Relaxed structures: P-6m2 MoP(10-10) on I4/mmm TaNi2(112)

2 cells of MoP(10-10) on 1 of TaNi2(112), with [1-21-3] along [1-10]; the film is strained by −0.6% and −2.5% in the plane and +0.9% along its normal. The learned potential PET-MAD placed the film on the substrate, for up to three pairs of terminations. DFT then relaxed up to 6 Å on each side of the interface, with the rest of the substrate held and the rest of the film rigid, and the same atoms of each slab alone.

The interface (10 Mo, 12 Ni, 10 P and 6 Ta atoms), relaxed in r2SCAN+rVV10:
38
Lattice="4.4333 0 0 0 4.4888 0 0 0 38.4" pbc="T T F"
Ni 4.424 4.209 7.131
Ta 2.209 1.017 7.556
Ni 4.427 2.038 8.259
Ni 2.211 3.302 8.652
Ta 4.429 4.335 9.478
Ni 2.212 1.068 9.992
Ni 4.431 2.11 10.801
Ta 2.216 3.286 11.363
Ni 4.432 4.385 12.047
Ni 2.209 1.089 12.584
Ta 4.423 2.165 13.349
Ni 2.205 3.376 13.827
Ni 4.421 4.396 14.666
Ta 2.205 1.14 15.2
Ni 4.427 2.129 15.999
Ni 2.184 3.473 16.282
Ta 0.014 4.328 17.272
Ni 2.403 1.548 17.729
P 3.448 2.906 19.133
P 1.213 0.627 19.263
Mo 3.443 0.639 20.241
Mo 1.208 2.899 20.236
P 0.104 1.775 22.076
P 2.32 4.009 22.078
Mo 2.321 1.769 23.037
Mo 0.103 4.016 23.034
P 1.213 0.647 24.896
P 3.429 2.891 24.896
Mo 3.429 0.648 25.851
Mo 1.213 2.892 25.851
P 0.104 1.769 27.717
P 2.321 4.014 27.717
Mo 2.322 1.769 28.668
Mo 0.106 4.013 28.668
P 1.217 0.645 30.567
P 3.433 2.889 30.567
Mo 3.434 0.645 31.319
Mo 1.217 2.889 31.319

The strained slab of P-6m2 MoP(10-10) alone (10 Mo and 10 P atoms), relaxed in r2SCAN+rVV10:
20
Lattice="4.4333 0 0 0 4.4888 0 0 0 25.6" pbc="T T F"
P 1.198 0.673 6.697
P 3.414 2.918 6.697
Mo 3.414 0.673 7.764
Mo 1.198 2.917 7.764
P 0.089 1.795 9.587
P 2.306 4.04 9.587
Mo 2.306 1.795 10.545
Mo 0.089 4.04 10.545
P 1.198 0.673 12.406
P 3.414 2.917 12.406
Mo 3.414 0.674 13.361
Mo 1.198 2.918 13.361
P 0.089 1.795 15.227
P 2.306 4.039 15.227
Mo 2.308 1.795 16.178
Mo 0.091 4.039 16.178
P 1.202 0.671 18.077
P 3.418 2.915 18.077
Mo 3.419 0.671 18.829
Mo 1.202 2.915 18.829

The interface (10 Mo, 12 Ni, 10 P and 6 Ta atoms), relaxed in r2SCAN+rVV10:
38
Lattice="4.4333 0 0 0 4.4888 0 0 0 38.4" pbc="T T F"
Ta 4.43 2.094 7.27
Ni 2.213 3.115 7.805
Ni 4.43 4.336 8.344
Ta 2.212 0.96 9.009
Ni 4.422 2.11 9.681
Ni 2.206 3.237 10.344
Ta 4.43 4.371 10.984
Ni 2.218 1.016 11.584
Ni 0.003 2.148 12.259
Ta 2.213 3.294 12.874
Ni 4.425 4.392 13.593
Ni 2.194 1.097 14.135
Ta 4.413 2.162 14.851
Ni 2.186 3.379 15.351
Ni 4.418 4.359 16.223
Ta 2.196 1.136 16.71
Ni 4.424 2.06 17.456
Ni 2.478 3.474 17.764
P 3.748 0.303 18.89
P 1.384 2.369 19.16
Mo 1.49 0.164 20.104
Mo 3.635 2.466 20.12
P 2.546 1.321 21.942
P 0.322 3.583 21.94
Mo 0.326 1.332 22.905
Mo 2.544 3.572 22.894
P 3.652 0.205 24.761
P 1.436 2.45 24.761
Mo 1.436 0.206 25.716
Mo 3.652 2.451 25.716
P 2.544 1.328 27.582
P 0.327 3.572 27.582
Mo 0.329 1.327 28.533
Mo 2.546 3.572 28.533
P 3.656 0.203 30.432
P 1.44 2.448 30.432
Mo 1.44 0.203 31.184
Mo 3.657 2.448 31.184

The interface (10 Mo, 12 Ni, 10 P and 6 Ta atoms), relaxed in r2SCAN+rVV10:
38
Lattice="4.4333 0 0 0 4.4888 0 0 0 38.4" pbc="T T F"
Ni 2.2 3.184 7.065
Ni 4.425 4.34 7.461
Ta 2.213 0.967 8.113
Ni 0 2.174 8.474
Ni 2.218 3.153 9.464
Ta 4.432 4.381 9.906
Ni 2.212 0.949 10.645
Ni 4.43 2.163 11.147
Ta 2.216 3.261 11.908
Ni 0.002 4.438 12.47
Ni 2.222 1.024 13.227
Ta 0.006 2.201 13.775
Ni 2.228 3.301 14.489
Ni 0.012 4.464 15.053
Ta 2.223 1.109 15.733
Ni 0.003 2.226 16.341
Ni 2.225 3.421 16.967
Ta 4.43 4.458 17.63
P 2.23 3.812 19.168
P 0.066 1.779 19.295
Mo 2.271 1.625 20.37
Mo 0.018 3.949 20.374
P 1.153 0.56 22.212
P 3.344 2.781 22.201
Mo 3.364 0.542 23.165
Mo 1.136 2.798 23.161
P 0.033 1.672 25.025
P 2.249 3.917 25.025
Mo 2.249 1.673 25.979
Mo 0.032 3.918 25.979
P 1.141 0.55 27.846
P 3.357 2.795 27.846
Mo 3.359 0.55 28.797
Mo 1.142 2.794 28.797
P 0.036 1.67 30.696
P 2.253 3.915 30.696
Mo 2.254 1.67 31.447
Mo 0.037 3.915 31.447
